Relaxed structures: Fm-3m TiN(100) on P21/c Co2Al9(001)

4 cells of TiN(100) on 1 of Co2Al9(001), with [01-1] along [100]; the film is strained by +3.8% and +2.4% in the plane and −1.0% along its normal. The learned potential PET-MAD placed the film on the substrate, for up to three pairs of terminations. DFT then relaxed up to 6 Å on each side of the interface, with the rest of the substrate held and the rest of the film rigid, and the same atoms of each slab alone.

The interface (27 Al, 6 Co, 24 N and 24 Ti atoms), relaxed in r2SCAN+rVV10:
81
Lattice="6.127 0 0 0 6.2156 0 0 0 38.4" pbc="T T F"
Al 6.042 0.466 7.552
Al 4.757 3.06 7.632
Al 2.478 1.768 7.66
Al 1.151 4.339 7.727
Al 3.618 5.468 8.107
Co 0.536 2.356 8.947
Al 1.474 0.222 9.721
Al 4.535 1.359 9.686
Al 2.643 3.346 9.884
Al 5.651 4.42 9.902
Co 3.576 5.493 10.531
Al 0.484 2.414 11.481
Al 2.947 1.211 11.887
Al 1.625 4.986 11.941
Al 5.352 6.21 11.894
Al 4.079 3.813 12.236
Co 0.981 0.73 13.277
Al 1.977 2.859 13.812
Al 5.01 1.805 13.86
Al 6.125 4.914 14.177
Al 3.124 6.016 14.191
Co 4.061 3.834 14.729
Al 0.885 0.85 15.6
Al 2.09 4.234 16.025
Al 3.43 1.854 16.174
Al 5.781 3.191 16.188
Al 4.499 5.58 16.743
Co 1.474 2.388 17.477
Al 1.95 6.184 17.709
Al 3.316 3.674 18.428
Al 5.891 1.212 18.467
Al 0.287 4.185 18.525
Co 3.583 1.229 18.654
N 0.16 1.03 20.44
Ti 1.699 2.491 20.419
N 0.152 4.133 20.438
N 3.231 4.137 20.363
N 3.235 1.028 20.481
Ti 1.719 5.732 20.474
Ti 4.721 5.719 20.472
Ti 4.751 2.596 20.582
Ti 0.179 1.032 22.529
Ti 3.201 1.023 22.528
N 1.691 2.578 22.498
N 4.748 2.576 22.549
Ti 0.175 4.132 22.521
Ti 3.195 4.124 22.517
N 1.693 5.684 22.51
N 4.748 5.688 22.496
N 0.152 1.02 24.624
N 3.216 1.019 24.608
Ti 1.681 2.586 24.596
Ti 4.759 2.595 24.595
N 0.155 4.134 24.612
N 3.214 4.132 24.616
Ti 1.671 5.662 24.593
Ti 4.752 5.678 24.599
Ti 0.151 1.023 26.703
Ti 3.215 1.023 26.703
N 1.686 2.576 26.681
N 4.75 2.576 26.681
Ti 0.151 4.131 26.703
Ti 3.215 4.131 26.703
N 1.686 5.684 26.681
N 4.75 5.684 26.681
N 0.155 1.022 28.787
N 3.218 1.022 28.787
Ti 1.685 2.575 28.767
Ti 4.749 2.575 28.767
N 0.155 4.13 28.787
N 3.218 4.13 28.787
Ti 1.685 5.683 28.767
Ti 4.749 5.683 28.767
Ti 0.155 1.021 30.738
Ti 3.218 1.021 30.738
Ti 0.155 4.129 30.738
Ti 3.218 4.129 30.738
N 1.689 2.577 30.892
N 4.752 2.577 30.892
N 1.689 5.684 30.892
N 4.752 5.684 30.892

The slab of P21/c Co2Al9(001) alone (27 Al and 6 Co atoms), relaxed in r2SCAN+rVV10:
33
Lattice="6.127 0 0 0 6.2156 0 0 0 25.6" pbc="T T F"
Al 6.042 0.466 7.221
Al 2.478 1.768 7.329
Al 4.757 3.06 7.301
Al 1.151 4.339 7.396
Al 3.618 5.468 7.777
Co 0.536 2.356 8.616
Al 1.474 0.222 9.391
Al 4.535 1.359 9.355
Al 2.643 3.346 9.554
Al 5.651 4.42 9.572
Co 3.576 5.493 10.201
Al 0.484 2.414 11.15
Al 2.947 1.211 11.556
Al 1.625 4.986 11.61
Al 5.352 6.21 11.564
Al 4.079 3.813 11.905
Co 0.981 0.73 12.946
Al 4.993 1.764 13.497
Al 1.895 2.888 13.517
Al 3.072 5.982 13.828
Al 6.097 4.944 13.855
Co 4.025 3.822 14.372
Al 0.988 0.661 15.434
Al 3.32 1.958 15.697
Al 5.85 3.05 15.682
Al 2.028 4.332 15.797
Al 4.499 5.529 16.133
Co 1.396 2.402 17.205
Al 5.926 0.896 18.018
Al 2.73 0.673 18.057
Al 2.975 3.723 18.31
Al 6.114 3.932 18.287
Co 4.44 5.443 18.425

The strained slab of Fm-3m TiN(100) alone (24 N and 24 Ti atoms), relaxed in r2SCAN+rVV10:
48
Lattice="6.127 0 0 0 6.2156 0 0 0 24" pbc="T T F"
N 0.162 1.014 6.756
N 3.226 1.014 6.756
N 0.162 4.121 6.756
N 3.226 4.121 6.756
Ti 1.694 2.567 6.903
Ti 4.757 2.567 6.903
Ti 1.694 5.675 6.903
Ti 4.757 5.675 6.903
Ti 0.162 1.014 8.888
Ti 3.225 1.014 8.888
N 1.694 2.567 8.856
N 4.757 2.567 8.856
Ti 0.162 4.121 8.888
Ti 3.225 4.121 8.888
N 1.694 5.675 8.856
N 4.757 5.675 8.856
Ti 1.694 2.567 10.939
Ti 4.757 2.567 10.939
Ti 1.694 5.675 10.939
Ti 4.757 5.675 10.939
N 0.162 1.014 10.977
N 3.225 1.014 10.977
N 0.162 4.121 10.977
N 3.225 4.121 10.977
N 1.695 2.568 13.032
N 4.759 2.568 13.032
N 1.695 5.675 13.032
N 4.759 5.675 13.032
Ti 0.16 1.014 13.054
Ti 3.224 1.014 13.054
Ti 0.16 4.122 13.054
Ti 3.224 4.122 13.054
N 0.164 1.013 15.138
N 3.227 1.013 15.138
Ti 1.694 2.567 15.118
Ti 4.758 2.567 15.118
N 0.164 4.121 15.138
N 3.227 4.121 15.138
Ti 1.694 5.674 15.118
Ti 4.758 5.674 15.118
Ti 0.164 1.012 17.089
Ti 3.228 1.012 17.089
Ti 0.164 4.12 17.089
Ti 3.228 4.12 17.089
N 1.698 2.568 17.243
N 4.761 2.568 17.243
N 1.698 5.676 17.243
N 4.761 5.676 17.243

The interface (27 Al, 6 Co, 24 N and 24 Ti atoms), relaxed in r2SCAN+rVV10:
81
Lattice="6.127 0 0 0 6.2156 0 0 0 38.4" pbc="T T F"
Co 0.541 2.336 7.29
Al 4.911 0.927 7.427
Al 1.907 0.555 7.482
Al 2.31 3.698 7.714
Al 5.255 4.049 7.723
Co 3.601 5.516 8.5
Al 0.497 2.427 9.574
Al 2.998 1.248 9.914
Al 5.331 6.162 9.948
Al 1.662 5.065 9.991
Al 4.024 3.788 10.277
Co 0.986 0.729 11.309
Al 5.015 1.821 11.824
Al 1.908 2.89 11.863
Al 6.107 4.902 12.184
Al 3.09 5.996 12.175
Co 4.002 3.838 12.719
Al 0.884 0.695 13.766
Al 3.37 1.88 14.072
Al 5.753 3.13 14.126
Al 2.03 4.33 14.101
Al 4.494 5.526 14.495
Co 1.423 2.394 15.385
Al 2.403 0.222 16.117
Al 5.461 1.245 16.102
Al 3.539 3.447 16.248
Al 0.399 4.6 16.273
Co 4.426 5.484 17.397
Al 1.353 2.375 17.648
Al 2.994 0.719 18.743
Al 5.882 0.663 18.744
Al 2.859 4.162 18.748
Al 5.774 3.984 18.763
N 2.879 0.819 20.678
N 5.931 0.815 20.677
N 2.88 3.934 20.676
N 5.925 3.936 20.685
Ti 1.344 2.375 20.769
Ti 4.398 2.367 20.81
Ti 1.34 5.492 20.815
Ti 4.403 5.483 20.834
Ti 2.872 0.828 22.797
Ti 5.944 0.82 22.797
N 1.339 2.374 22.777
N 4.405 2.374 22.804
Ti 2.863 3.926 22.796
Ti 5.936 3.92 22.796
N 1.342 5.48 22.814
N 4.403 5.482 22.818
N 2.872 0.819 24.896
N 5.937 0.819 24.896
Ti 1.34 2.374 24.855
Ti 4.406 2.372 24.87
N 2.873 3.925 24.895
N 5.938 3.926 24.895
Ti 1.341 5.481 24.87
Ti 4.406 5.479 24.867
Ti 2.872 0.819 26.978
Ti 5.935 0.819 26.978
N 1.343 2.372 26.956
N 4.407 2.372 26.956
Ti 2.872 3.927 26.978
Ti 5.935 3.927 26.978
N 1.343 5.48 26.956
N 4.407 5.48 26.956
Ti 1.342 2.371 29.041
Ti 4.405 2.371 29.041
Ti 1.342 5.479 29.041
Ti 4.405 5.479 29.041
N 2.875 0.818 29.061
N 5.939 0.818 29.061
N 2.875 3.926 29.061
N 5.939 3.926 29.061
Ti 2.875 0.817 31.013
Ti 5.939 0.817 31.013
Ti 2.875 3.925 31.013
Ti 5.939 3.925 31.013
N 1.346 2.373 31.166
N 4.409 2.373 31.166
N 1.346 5.481 31.166
N 4.409 5.481 31.166

The slab of P21/c Co2Al9(001) alone (27 Al and 6 Co atoms), relaxed in r2SCAN+rVV10:
33
Lattice="6.127 0 0 0 6.2156 0 0 0 25.6" pbc="T T F"
Co 0.541 2.336 7.228
Al 1.907 0.555 7.42
Al 4.911 0.927 7.366
Al 2.31 3.698 7.652
Al 5.255 4.049 7.661
Co 3.601 5.516 8.438
Al 0.497 2.427 9.512
Al 2.998 1.248 9.852
Al 1.662 5.065 9.928
Al 5.331 6.162 9.886
Al 4.024 3.788 10.216
Co 0.986 0.729 11.247
Al 5.015 1.821 11.762
Al 1.908 2.89 11.801
Al 6.107 4.902 12.122
Al 3.09 5.996 12.113
Co 4.002 3.838 12.657
Al 0.896 0.69 13.716
Al 3.356 1.884 14.005
Al 5.759 3.097 14.041
Al 2.029 4.304 14.054
Al 4.482 5.512 14.477
Co 1.394 2.38 15.418
Al 2.337 0.239 16.083
Al 5.434 1.323 16.069
Al 3.502 3.331 16.239
Al 0.415 4.476 16.255
Co 4.425 5.471 17.067
Al 1.358 2.358 17.845
Al 3.818 1.267 18.243
Al 2.456 4.865 18.308
Al 0.223 6.146 18.334
Al 5.071 3.546 18.413
